Relaxed structures from a DFT study of an O vacancy near the interface of HfO2/SiO2 on Si(001) (model 2)

They can include metastable forms and reference structures, such as a clean host or a free molecule. Learned potentials proposed many of the starting structures, and made any amorphous part.

A reaction's end (H6Hf33O130Si122), relaxed in r2SCAN:
291
Lattice="10.8885 0 0 0 10.8885 0 -0.2638 -0.329 39.0348" pbc="T T T"
O 7.947 8.01 0.194
O 2.743 8.093 0.243
O 2.66 2.601 0.348
Si 7.354 1.65 0.627
Si 1.654 6.916 0.581
Si 9.022 9.198 0.556
Si 1.569 1.449 0.735
Si 8.969 3.464 0.714
Si 6.834 6.905 0.675
Si 3.842 9.216 0.734
Si 3.744 3.736 0.794
Si 10.778 8.046 1.729
Si 5.462 2.548 1.85
Si 8.024 5.263 1.907
Si 10.766 2.561 1.956
Si 2.668 10.754 2.038
Si 8.091 10.786 2.037
Si 2.618 5.34 2.063
Si 5.364 8.061 2.078
Si 9.459 6.666 3.199
Si 4.088 1.234 3.312
Si 6.689 3.945 3.323
Si 1.202 3.974 3.34
Si 1.215 9.366 3.262
Si 9.512 1.18 3.389
Si 4.017 6.661 3.403
Si 6.694 9.466 3.398
Si 2.659 2.608 4.634
Si 8.111 8.035 4.628
Si 8.093 2.585 4.666
Si 5.361 5.284 4.73
Si 10.759 5.345 4.682
Si 2.6 8.041 4.668
Si 10.837 10.709 4.727
Si 5.345 10.788 4.769
Si 1.32 1.228 6.021
Si 9.423 3.962 6.046
Si 1.26 6.682 6.043
Si 6.744 6.68 6.023
Si 6.738 1.259 6.074
Si 3.981 3.946 6.072
Si 3.956 9.397 6.062
Si 9.442 9.373 6.061
Si 5.375 2.614 7.431
Si 10.826 2.592 7.371
Si 2.622 5.33 7.412
Si 8.074 5.327 7.412
Si 5.354 8.026 7.386
Si 10.805 8.027 7.424
Si 2.627 10.769 7.432
Si 8.082 10.757 7.413
Si 4.013 1.237 8.763
Si 9.459 1.244 8.751
Si 1.269 3.96 8.763
Si 6.723 3.994 8.805
Si 3.992 6.685 8.783
Si 9.434 6.676 8.777
Si 1.261 9.398 8.79
Si 6.711 9.383 8.761
Si 2.667 2.619 10.103
Si 8.132 2.634 10.126
Si 10.781 5.311 10.127
Si 8.075 8.031 10.142
Si 5.353 10.747 10.108
Si 10.755 10.735 10.132
Si 5.352 5.349 10.174
Si 2.642 8.058 10.16
Si 1.283 1.226 11.379
Si 6.753 1.227 11.396
Si 4.013 3.956 11.522
Si 1.232 6.682 11.475
Si 4.018 9.422 11.532
Si 9.39 9.387 11.548
Si 9.459 3.994 11.562
Si 6.725 6.71 11.552
Si 2.6 -0.071 12.797
Si 5.447 2.542 12.792
Si 0.013 2.565 12.785
Si 2.603 5.348 12.826
Si 7.994 -0.096 12.865
Si 10.761 8.006 12.893
Si 5.418 8.126 12.941
Si 8.042 5.337 12.955
Si 9.478 1.237 14.081
Si 3.996 1.278 14.13
Si 1.344 3.892 14.21
Si 4.004 6.706 14.16
Si 1.265 9.436 14.153
Si 6.713 3.859 14.286
Si 9.349 6.745 14.365
Si 6.619 9.609 14.433
Si 3.348 3.15 15.399
Si 4.926 4.934 15.363
Si 10.528 4.963 15.378
Si 2.826 8.273 15.442
Si 8.392 2.686 15.545
Si 10.616 10.628 15.452
Si 8.284 8.509 15.692
Si 4.841 10.715 15.814
O 9.415 3.902 15.937
O 9.519 9.532 16.04
O 3.833 9.411 16.098
H 0.321 0.467 16.593
O 0.508 5.341 16.685
O 2.095 7.525 16.7
H 5.215 5.253 16.791
O 8.133 1.837 16.92
O 3.751 2.657 16.942
O 7.604 8.227 17.176
Si 1.21 6.473 17.53
Si 4.58 1.509 17.755
H 2.381 9.515 17.845
O 0.01 7.296 18.228
O 1.839 10.231 18.19
Si 7.614 1.36 18.383
O 6.054 1.872 18.406
O 7.561 10.611 18.45
O 2.163 5.633 18.544
Si 7.595 9.004 18.602
H 1.262 9.809 18.842
O 3.606 1.46 19.101
O 3.825 7.52 19.113
O 8.912 8.57 19.44
O 8.599 1.94 19.548
O 6.367 8.396 19.508
O 4.385 10.003 19.452
Si 10.343 7.845 19.627
Si 3.078 6.21 19.725
Si 4.808 8.529 19.92
Si 3.655 0.323 20.215
O 4.232 5.232 20.24
O 0.58 8.749 20.292
O 10.434 3.758 20.559
O 9.967 6.555 20.595
Si 9.628 2.339 20.789
O 6.831 5.753 20.821
O 2.023 6.549 20.938
O 2.26 -0.176 20.96
O 10.74 1.109 20.974
Si 5.433 5.114 21.313
O 4.55 0.719 21.505
O 4.292 8.351 21.466
O 5.536 3.556 21.683
O 6.956 10.443 21.698
Hf 0.253 5.185 21.819
Hf 8.281 6.68 21.758
Hf 1.966 8.492 21.756
Si 1.032 0.516 21.907
O 8.774 2.397 22.179
O 9.121 8.635 22.224
Si 5.677 0.218 22.506
O 6.844 7.952 22.667
Si 7.718 9.36 22.653
O 0.68 9.998 22.691
O 5.088 5.763 22.816
O 1.678 1.56 22.91
O 9.232 5.403 22.852
O 0.014 3.654 23.047
O 0.577 7.355 22.99
O 2.042 4.997 23.133
O 6.107 1.48 23.447
Hf 5.412 3.486 23.624
Hf 4.932 7.711 23.638
O 2.926 8.188 23.55
O 5.396 9.987 23.688
Hf 9.128 3.299 23.913
Hf 10.373 8.862 24.049
O 8.167 10.08 24.032
Hf 1.637 3.162 24.121
O 3.69 2.749 24.314
O 7.209 3.969 24.264
Hf 1.954 6.543 24.479
O 8.949 7.724 24.984
Hf 6.701 0.352 25.211
O -0.11 2.392 25.21
O 3.816 6.521 25.184
O 8.277 1.839 25.264
O 0.638 5.208 25.342
O 6.154 7.481 25.298
O 0.097 10.25 25.426
O 0.659 7.816 25.633
O 5.22 4.321 25.856
O 9.102 4.458 25.918
O 5.841 1.909 26.131
O 2.065 3.339 26.141
Hf 9.964 6.321 26.119
Hf 9.815 0.815 26.284
Hf 3.922 2.665 26.426
Hf 7.181 3.566 26.388
O 5.729 9.99 26.441
Hf 7.482 8.525 26.482
O 8.228 10.445 26.525
Hf 5.166 6.235 26.753
Hf 0.236 3.694 27.019
O 3.32 0.87 27.193
Hf 1.226 9.432 27.164
O 3.103 8.706 27.281
O 6.856 5.203 27.521
O 8.951 7.514 27.491
O 9.732 2.312 27.677
O 0.052 0.032 27.89
O -0.152 5.542 27.859
O 6.233 7.73 27.864
Hf 4.521 10.052 28.135
O 3.82 6.09 28.237
O 7.243 2.765 28.295
O 3.861 3.366 28.332
O 1.122 2.671 28.511
O 0.754 8.037 28.502
O 6.466 10.05 29.09
Hf 2.838 1.707 29.15
Hf 2.732 7.6 29.24
O 2.359 10.2 29.179
Hf 9.925 7.105 29.296
O 4.642 0.808 29.373
Hf 10.486 1.358 29.442
Hf 7.17 4.462 29.515
O 8.61 0.703 29.612
Hf 6.613 1.24 29.559
O 8.883 5.409 29.733
O 4.423 8.553 29.663
Hf 6.374 8.061 29.92
Hf 4.108 4.649 29.997
O 5.908 5.967 29.987
O 8.516 8.361 30.093
O 5.669 3.144 30.261
O 1.431 1.222 30.514
O 2.694 5.943 30.501
O 2.904 3.156 30.813
O 10.491 10.403 30.79
O 10.467 2.828 31.032
O -0.163 6.427 31.001
O 1.862 8.191 31.045
Hf 1.624 10.161 31.177
Hf 8.513 10.269 31.235
O 7.849 3.788 31.369
O 7.031 1.078 31.497
Hf 9.698 4.7 31.565
O 6.755 9.186 31.674
Hf 1.362 2.689 32.022
O 3.373 10.393 32.042
O 4.934 4.682 32.136
Hf 1.557 6.509 32.237
Hf 6.158 2.837 32.32
O 0.806 4.564 32.473
O 5.416 7.371 32.546
O 1.112 0.705 32.916
O 4.731 1.571 32.908
Si 4.754 5.972 33.133
Si 6.18 8.699 33.121
O 8.848 10.324 33.209
Si 4.189 0.109 33.287
O 9.009 5.382 33.27
O 3.194 6.242 33.34
O 0.591 7.607 33.569
O 5.269 9.871 33.758
O 6.589 3.321 34.177
O 7.404 8.407 34.152
Si 1.662 0.903 34.428
O 1.591 2.603 34.373
O 5.621 5.756 34.469
O 3.148 0.322 34.554
Si 8.547 9.522 34.585
Si 9.255 5.149 34.838
O 10.201 3.816 34.986
Si 0.05 7.649 35.076
Si 6.415 4.545 35.195
O 9.918 8.904 35.209
Si 0.812 3.568 35.516
O 10.056 6.364 35.506
O 0.753 0.393 35.648
O 1.645 4.905 35.746
O 7.891 4.991 35.68
O 7.9 10.387 35.813
O 1.347 7.552 36.084
O 5.507 4.268 36.503
Si 1.944 6.178 36.729
O 0.74 2.671 36.858
O 3.563 6.193 36.911
Si 0.228 1.135 37.002
O 9.515 1.094 37.083
Si 8.345 -0.014 37.287
Si 4.695 5.2 37.541
O 7.117 0.69 38.108
O 1.164 5.9 38.141
O 8.99 9.66 38.171
O 0.845 0.471 38.332
H 9.084 3.524 38.364
O 5.76 6.08 38.383
O 3.934 4.135 38.464
H 4.21 9.486 38.565

A reaction's end (H6Hf33O130Si122), relaxed in r2SCAN:
291
Lattice="10.8885 0 0 0 10.8885 0 -0.2638 -0.329 39.0348" pbc="T T T"
O 7.947 8.011 0.194
O 2.742 8.094 0.242
O 2.659 2.601 0.347
Si 7.353 1.651 0.626
Si 1.654 6.916 0.58
Si 9.022 9.199 0.556
Si 1.568 1.45 0.734
Si 8.968 3.465 0.713
Si 6.834 6.905 0.674
Si 3.841 9.217 0.733
Si 3.743 3.736 0.793
Si 10.778 8.046 1.728
Si 5.462 2.548 1.85
Si 8.023 5.264 1.906
Si 10.766 2.562 1.955
Si 2.667 10.754 2.037
Si 8.09 10.787 2.037
Si 2.618 5.341 2.062
Si 5.363 8.062 2.077
Si 9.459 6.667 3.198
Si 4.088 1.235 3.312
Si 6.689 3.946 3.322
Si 1.202 3.975 3.339
Si 1.214 9.367 3.262
Si 9.511 1.181 3.388
Si 4.016 6.662 3.402
Si 6.693 9.467 3.398
Si 2.658 2.609 4.633
Si 8.11 8.037 4.627
Si 8.092 2.586 4.665
Si 5.36 5.285 4.729
Si 10.758 5.346 4.682
Si 2.599 8.043 4.667
Si 10.836 10.71 4.726
Si 5.344 10.789 4.768
Si 1.319 1.229 6.02
Si 9.422 3.963 6.045
Si 1.259 6.683 6.042
Si 6.743 6.681 6.022
Si 6.737 1.26 6.074
Si 3.98 3.948 6.071
Si 3.955 9.398 6.061
Si 9.441 9.374 6.06
Si 5.374 2.615 7.431
Si 10.825 2.593 7.37
Si 2.622 5.331 7.411
Si 8.073 5.328 7.411
Si 5.353 8.027 7.385
Si 10.804 8.028 7.423
Si 2.626 10.771 7.431
Si 8.081 10.759 7.412
Si 9.458 1.245 8.75
Si 4.011 1.238 8.761
Si 1.268 3.961 8.763
Si 6.722 3.995 8.804
Si 3.991 6.687 8.783
Si 9.433 6.677 8.776
Si 1.261 9.4 8.789
Si 6.71 9.384 8.76
Si 2.666 2.619 10.102
Si 8.131 2.635 10.125
Si 10.78 5.312 10.126
Si 8.074 8.032 10.141
Si 5.352 10.748 10.107
Si 10.754 10.737 10.132
Si 5.351 5.35 10.173
Si 2.641 8.059 10.159
Si 1.281 1.227 11.379
Si 6.751 1.228 11.395
Si 4.012 3.958 11.522
Si 1.232 6.683 11.474
Si 4.017 9.423 11.531
Si 9.388 9.388 11.547
Si 9.458 3.995 11.562
Si 6.724 6.711 11.55
Si 2.599 -0.069 12.797
Si 5.446 2.543 12.791
Si 0.012 2.566 12.785
Si 2.603 5.349 12.825
Si 7.993 -0.095 12.863
Si 10.76 8.007 12.892
Si 5.417 8.127 12.939
Si 8.041 5.338 12.954
Si 9.476 1.238 14.079
Si 3.995 1.28 14.129
Si 1.343 3.894 14.209
Si 4.004 6.708 14.159
Si 1.264 9.437 14.153
Si 6.712 3.861 14.286
Si 9.349 6.746 14.364
Si 6.618 9.61 14.432
Si 3.346 3.151 15.4
Si 4.924 4.935 15.361
Si 10.527 4.964 15.377
Si 2.826 8.274 15.442
Si 8.391 2.687 15.544
Si 10.614 10.629 15.45
Si 8.283 8.51 15.692
Si 4.84 10.716 15.813
O 9.415 3.903 15.935
O 9.518 9.532 16.039
O 3.83 9.415 16.099
H 0.319 0.47 16.59
O 0.506 5.341 16.686
O 2.096 7.524 16.7
H 5.214 5.254 16.79
O 8.134 1.839 16.92
O 3.751 2.658 16.942
O 7.605 8.229 17.177
Si 1.21 6.473 17.53
Si 4.581 1.51 17.755
H 2.388 9.537 17.839
O 0.01 7.298 18.227
O 1.825 10.236 18.185
Si 7.615 1.362 18.382
O 6.055 1.874 18.406
O 7.562 10.614 18.45
O 2.161 5.633 18.545
Si 7.597 9.006 18.602
H 1.268 9.799 18.844
O 3.608 1.458 19.101
O 3.833 7.511 19.113
O 8.913 8.572 19.441
O 4.376 9.997 19.449
O 8.6 1.942 19.548
O 6.369 8.4 19.51
Si 10.345 7.846 19.626
Si 3.079 6.206 19.726
Si 4.809 8.527 19.92
Si 3.655 0.322 20.215
O 4.228 5.223 20.244
O 0.583 8.749 20.291
O 10.436 3.758 20.56
O 9.968 6.556 20.594
Si 9.629 2.339 20.789
O 6.828 5.754 20.819
O 2.025 6.549 20.938
O 2.261 -0.175 20.961
O 10.74 1.109 20.975
Si 5.433 5.111 21.313
O 4.554 0.715 21.502
O 4.292 8.351 21.466
O 5.541 3.554 21.685
O 6.959 10.443 21.7
Hf 0.253 5.186 21.82
Hf 8.281 6.68 21.755
Hf 1.967 8.491 21.758
Si 1.032 0.516 21.907
O 8.775 2.397 22.18
O 9.122 8.633 22.225
Si 5.679 0.216 22.507
O 6.845 7.951 22.667
Si 7.72 9.358 22.654
O 0.681 9.998 22.692
O 9.231 5.404 22.85
O 5.088 5.76 22.817
O 1.677 1.56 22.91
O 0.013 3.656 23.049
O 0.578 7.354 22.991
O 2.042 4.997 23.134
O 6.106 1.479 23.449
Hf 5.413 3.486 23.625
Hf 4.934 7.709 23.64
O 2.928 8.188 23.551
O 5.397 9.986 23.688
Hf 9.128 3.298 23.915
Hf 10.374 8.861 24.05
O 8.168 10.079 24.033
Hf 1.637 3.163 24.123
O 3.691 2.748 24.315
O 7.21 3.968 24.265
Hf 1.956 6.543 24.48
O 8.95 7.724 24.985
Hf 6.701 0.351 25.213
O -0.11 2.391 25.211
O 3.817 6.52 25.185
O 8.277 1.838 25.265
O 0.639 5.208 25.343
O 6.155 7.48 25.299
O 0.097 10.249 25.427
O 0.661 7.816 25.634
O 5.221 4.32 25.857
O 9.103 4.457 25.919
O 5.842 1.908 26.133
O 2.066 3.338 26.142
Hf 9.965 6.321 26.12
Hf 9.815 0.814 26.285
Hf 3.923 2.663 26.427
Hf 7.182 3.564 26.39
O 5.729 9.989 26.441
Hf 7.482 8.524 26.483
O 8.228 10.444 26.527
Hf 5.167 6.234 26.755
Hf 0.237 3.693 27.021
O 3.321 0.868 27.193
Hf 1.226 9.431 27.165
O 3.103 8.705 27.282
O 6.856 5.202 27.522
O 8.952 7.513 27.492
O 9.733 2.312 27.678
O 0.052 0.031 27.891
O -0.151 5.541 27.86
O 6.233 7.729 27.866
Hf 4.521 10.051 28.136
O 3.82 6.088 28.237
O 7.243 2.764 28.296
O 3.861 3.363 28.333
O 1.122 2.669 28.512
O 0.755 8.037 28.503
O 6.466 10.049 29.091
Hf 2.838 1.704 29.151
Hf 2.732 7.598 29.24
O 2.36 10.202 29.179
Hf 9.925 7.104 29.297
O 4.643 0.807 29.372
Hf 10.486 1.357 29.443
Hf 7.17 4.461 29.517
O 8.61 0.702 29.612
Hf 6.614 1.238 29.56
O 8.884 5.409 29.734
O 4.422 8.551 29.664
Hf 6.374 8.06 29.922
Hf 4.108 4.646 29.997
O 5.908 5.966 29.988
O 8.516 8.359 30.095
O 5.67 3.142 30.262
O 1.43 1.221 30.515
O 2.694 5.94 30.502
O 2.904 3.153 30.814
O 10.491 10.402 30.79
O 10.467 2.827 31.032
O -0.162 6.427 31.002
O 1.864 8.19 31.045
Hf 1.624 10.16 31.178
Hf 8.514 10.268 31.236
O 7.85 3.788 31.37
O 7.032 1.077 31.497
Hf 9.698 4.7 31.566
O 6.754 9.187 31.675
Hf 1.362 2.688 32.023
O 3.374 10.394 32.042
O 4.935 4.68 32.137
Hf 1.558 6.508 32.237
Hf 6.159 2.836 32.321
O 0.807 4.563 32.473
O 5.418 7.37 32.544
O 1.112 0.704 32.916
O 4.733 1.569 32.911
Si 4.755 5.971 33.133
Si 6.18 8.698 33.121
O 8.848 10.323 33.209
Si 4.19 0.108 33.288
O 9.01 5.382 33.27
O 3.196 6.242 33.34
O 0.591 7.606 33.569
O 5.268 9.868 33.759
O 6.591 3.321 34.178
O 7.404 8.406 34.152
Si 1.662 0.901 34.428
O 1.591 2.601 34.373
O 5.623 5.756 34.469
O 3.148 0.321 34.555
Si 8.547 9.521 34.585
Si 9.255 5.149 34.839
O 10.202 3.815 34.986
Si 0.05 7.648 35.075
Si 6.415 4.545 35.196
O 9.918 8.903 35.209
Si 0.812 3.567 35.516
O 10.056 6.364 35.507
O 0.753 0.392 35.648
O 1.646 4.905 35.746
O 7.892 4.991 35.681
O 7.9 10.386 35.813
O 1.348 7.552 36.083
O 5.507 4.268 36.502
Si 1.945 6.177 36.728
O 0.74 2.671 36.858
O 3.563 6.193 36.91
Si 0.227 1.135 37.002
O 9.515 1.094 37.082
Si 8.344 -0.013 37.287
Si 4.695 5.2 37.54
O 7.117 0.69 38.107
O 1.164 5.9 38.14
O 8.99 9.66 38.171
O 0.844 0.471 38.332
H 9.084 3.525 38.364
O 5.76 6.08 38.383
O 3.934 4.135 38.463
H 4.209 9.487 38.563

A reaction's end (H6Hf33O130Si122), relaxed in r2SCAN:
291
Lattice="10.8885 0 0 0 10.8885 0 -0.2638 -0.329 39.0348" pbc="T T T"
O 2.786 8.035 0.233
O 7.995 7.956 0.165
O 2.711 2.546 0.323
Si 9.061 9.152 0.527
Si 7.388 1.606 0.626
Si 1.689 6.868 0.577
Si 6.879 6.854 0.645
Si 1.616 1.4 0.712
Si 9.015 3.411 0.698
Si 3.891 9.158 0.71
Si 3.783 3.69 0.776
Si 10.819 8.002 1.71
Si 5.504 2.504 1.834
Si 10.816 2.506 1.935
Si 8.071 5.212 1.879
Si 2.659 5.286 2.048
Si 2.719 10.7 2.008
Si 8.14 10.732 2.017
Si 5.415 8.003 2.053
Si 9.51 6.608 3.172
Si 1.272 9.309 3.237
Si 4.142 1.174 3.287
Si 1.255 3.91 3.321
Si 6.746 3.89 3.3
Si 9.571 1.116 3.365
Si 4.074 6.597 3.377
Si 6.752 9.398 3.369
Si 2.715 2.544 4.611
Si 8.152 2.522 4.636
Si 2.66 7.978 4.636
Si 8.167 7.972 4.603
Si 5.418 5.222 4.706
Si 10.813 5.283 4.653
Si 0.01 10.647 4.704
Si 5.407 10.719 4.731
Si 1.385 1.16 5.998
Si 6.805 1.18 6.036
Si 4.046 3.877 6.044
Si 9.488 3.892 6.014
Si 1.324 6.612 6.007
Si 6.807 6.612 5.996
Si 4.027 9.327 6.024
Si 9.507 9.302 6.032
Si 0.001 2.524 7.345
Si 5.438 2.522 7.386
Si 2.686 5.261 7.379
Si 8.141 5.252 7.375
Si -0.015 7.953 7.388
Si 5.42 7.958 7.355
Si 2.705 10.696 7.392
Si 8.155 10.69 7.384
Si 4.081 1.156 8.736
Si 9.537 1.167 8.731
Si 1.342 3.886 8.733
Si 6.8 3.886 8.741
Si 4.061 6.613 8.748
Si 9.511 6.592 8.737
Si 1.346 9.322 8.739
Si 6.788 9.311 8.724
Si 2.728 2.532 10.074
Si 8.205 2.556 10.101
Si -0.034 5.229 10.098
Si 5.42 5.222 10.084
Si 2.707 7.989 10.126
Si 8.162 7.957 10.089
Si -0.018 10.664 10.091
Si 5.433 10.671 10.078
Si 1.364 1.153 11.394
Si 6.827 1.152 11.377
Si 1.303 6.604 11.444
Si 6.812 6.556 11.414
Si 4.085 3.865 11.471
Si 9.554 3.9 11.545
Si 9.519 9.306 11.476
Si 4.088 9.353 11.493
Si 2.719 -0.106 12.818
Si 0.081 2.475 12.825
Si 5.508 2.472 12.772
Si 2.667 5.242 12.767
Si 5.478 7.913 12.751
Si 8.152 10.713 12.771
Si 8.134 5.269 12.886
Si -0.041 7.931 12.875
Si 9.534 1.151 14.148
Si 4.065 6.589 14.076
Si 6.795 9.316 14.086
Si 1.368 9.368 14.121
Si 4.125 1.232 14.215
Si 1.452 3.824 14.219
Si 6.808 3.815 14.21
Si 9.426 6.642 14.342
Si 5.05 4.884 15.311
Si 10.618 4.896 15.379
Si 2.941 8.179 15.373
Si 5.185 10.382 15.385
Si 3.438 3.144 15.496
Si 10.697 10.496 15.458
Si 8.41 2.663 15.558
Si 8.317 8.407 15.641
O 9.519 3.811 15.93
O 4.119 9.203 15.905
O 9.558 9.42 15.986
H 5.984 -0.046 16.534
H 0.417 0.224 16.668
H 5.385 5.279 16.71
O 0.517 5.388 16.7
O 2.145 7.539 16.652
O 7.959 1.976 16.972
O 7.53 8.328 17.108
O 3.644 2.99 17.156
O 3.697 0.524 17.292
Si 1.209 6.557 17.514
H 3.771 10.553 17.717
Si 4.235 1.829 18.108
O 0.008 7.406 18.191
Si 7.442 1.449 18.417
O 5.84 1.864 18.468
Si 7.515 9.09 18.548
O 7.53 10.704 18.465
O 2.136 5.756 18.58
O 3.671 7.757 19.189
O 6.224 8.579 19.431
O 8.81 8.578 19.391
O 3.443 1.837 19.551
O 8.407 2.057 19.595
Si 10.288 7.923 19.587
O 4.239 10.251 19.604
Si 3.014 6.378 19.763
Si 4.707 8.736 19.973
O 4.207 5.426 20.24
O 0.482 8.831 20.311
Si 3.532 0.531 20.472
O 10.309 3.837 20.573
O 9.918 6.627 20.564
Si 9.471 2.439 20.815
O 6.784 5.858 20.832
O 2.1 -0.064 20.999
O 10.571 1.195 21.009
O 1.955 6.653 20.983
Si 5.381 5.236 21.328
O 4.274 8.504 21.528
O 5.453 3.669 21.685
Hf 8.243 6.786 21.748
O 6.851 10.532 21.749
O 4.389 0.798 21.79
Hf 0.174 5.259 21.817
Hf 1.834 8.597 21.775
Si 0.865 0.617 21.943
O 8.65 2.513 22.221
O 9.055 8.725 22.21
Si 5.629 0.297 22.64
O 6.793 8.039 22.698
Si 7.664 9.447 22.672
O 0.544 10.095 22.724
O 5.038 5.861 22.839
O 1.556 1.654 22.922
O 9.182 5.511 22.855
O 0.492 7.456 23.015
O -0.061 3.737 23.06
O 1.97 5.081 23.136
O 6.094 1.574 23.531
Hf 5.353 3.579 23.633
O 2.86 8.272 23.56
Hf 4.872 7.799 23.667
O 5.394 10.064 23.817
Hf 9.069 3.387 23.953
O 8.17 10.176 24.03
Hf 1.574 3.259 24.136
Hf 10.282 8.95 24.089
O 3.635 2.813 24.311
O 7.15 4.05 24.292
Hf 1.892 6.631 24.482
O 8.879 7.796 25.028
O -0.159 2.47 25.232
O 3.753 6.59 25.192
Hf 6.688 0.417 25.284
O 8.237 1.918 25.316
O 6.095 7.547 25.336
O 0.588 5.273 25.351
O 0.07 10.32 25.452
O 0.601 7.884 25.66
O 5.157 4.369 25.858
O 9.047 4.531 25.947
Hf 9.918 6.39 26.145
O 5.798 1.95 26.21
O 2.021 3.407 26.155
Hf 9.792 0.884 26.309
Hf 3.867 2.695 26.429
Hf 7.12 3.625 26.41
Hf 7.418 8.571 26.541
O 5.715 10.044 26.508
O 8.214 10.49 26.545
Hf 5.103 6.283 26.764
Hf 0.204 3.759 27.048
O 3.249 0.903 27.191
Hf 1.205 9.493 27.182
O 3.074 8.732 27.305
O 6.784 5.25 27.545
O 8.895 7.55 27.533
O 9.712 2.372 27.706
O 0.039 0.097 27.907
O -0.178 5.609 27.879
O 6.162 7.768 27.908
O 3.768 6.114 28.249
Hf 4.492 10.069 28.18
O 7.238 2.818 28.314
O 3.827 3.39 28.336
O 1.095 2.737 28.539
O 0.717 8.1 28.522
Hf 2.798 1.729 29.148
O 6.436 10.071 29.137
O 2.342 10.25 29.191
Hf 9.896 7.15 29.323
Hf 2.688 7.62 29.252
O 4.618 0.852 29.361
Hf 10.454 1.407 29.461
Hf 7.142 4.502 29.535
O 8.584 0.727 29.601
Hf 6.592 1.277 29.556
O 8.856 5.448 29.75
O 4.374 8.574 29.702
Hf 4.075 4.665 30.002
O 5.862 5.99 30.011
Hf 6.322 8.079 29.974
O 8.474 8.383 30.131
O 5.646 3.169 30.265
O 1.397 1.254 30.522
O 2.665 5.963 30.513
O 2.884 3.173 30.828
O 10.462 10.432 30.789
O -0.186 6.457 31.02
O 10.435 2.857 31.057
O 1.828 8.22 31.057
Hf 1.596 10.192 31.186
Hf 8.482 10.294 31.23
O 7.822 3.828 31.384
O 7.017 1.112 31.491
Hf 9.673 4.732 31.582
O 6.714 9.238 31.698
Hf 1.339 2.714 32.033
O 3.354 10.417 32.046
O 4.905 4.689 32.148
Hf 1.543 6.531 32.25
Hf 6.135 2.853 32.322
O 0.791 4.589 32.485
O 5.429 7.378 32.525
O 1.089 0.715 32.912
O 4.735 1.569 32.936
Si 4.748 5.99 33.132
Si 6.163 8.713 33.137
O 8.842 10.326 33.203
Si 4.171 0.112 33.3
O 9.003 5.405 33.295
O 3.194 6.286 33.343
O 0.584 7.614 33.593
O 5.227 9.855 33.786
O 6.606 3.343 34.164
O 7.394 8.415 34.155
Si 1.64 0.907 34.422
O 1.57 2.607 34.369
O 5.624 5.777 34.463
O 3.124 0.33 34.56
Si 8.546 9.525 34.579
Si 9.248 5.161 34.862
O 10.188 3.822 35.008
Si 0.047 7.652 35.099
Si 6.415 4.559 35.185
O 9.911 8.905 35.216
Si 0.802 3.568 35.523
O 10.055 6.368 35.537
O 0.725 0.391 35.633
O 1.646 4.902 35.736
O 7.881 5.008 35.697
O 7.904 10.395 35.804
O 1.349 7.548 36.102
O 5.491 4.249 36.471
Si 1.951 6.166 36.728
O 0.743 2.662 36.86
O 3.57 6.177 36.909
Si 0.231 1.125 37.002
O 9.521 1.081 37.106
Si 8.357 -0.039 37.284
Si 4.704 5.179 37.526
O 7.126 0.646 38.11
O 1.177 5.862 38.136
O 9.013 9.622 38.143
O 0.875 0.438 38.307
H 9.126 3.473 38.348
O 5.791 6.045 38.356
O 3.956 4.109 38.452
H 4.257 9.416 38.534
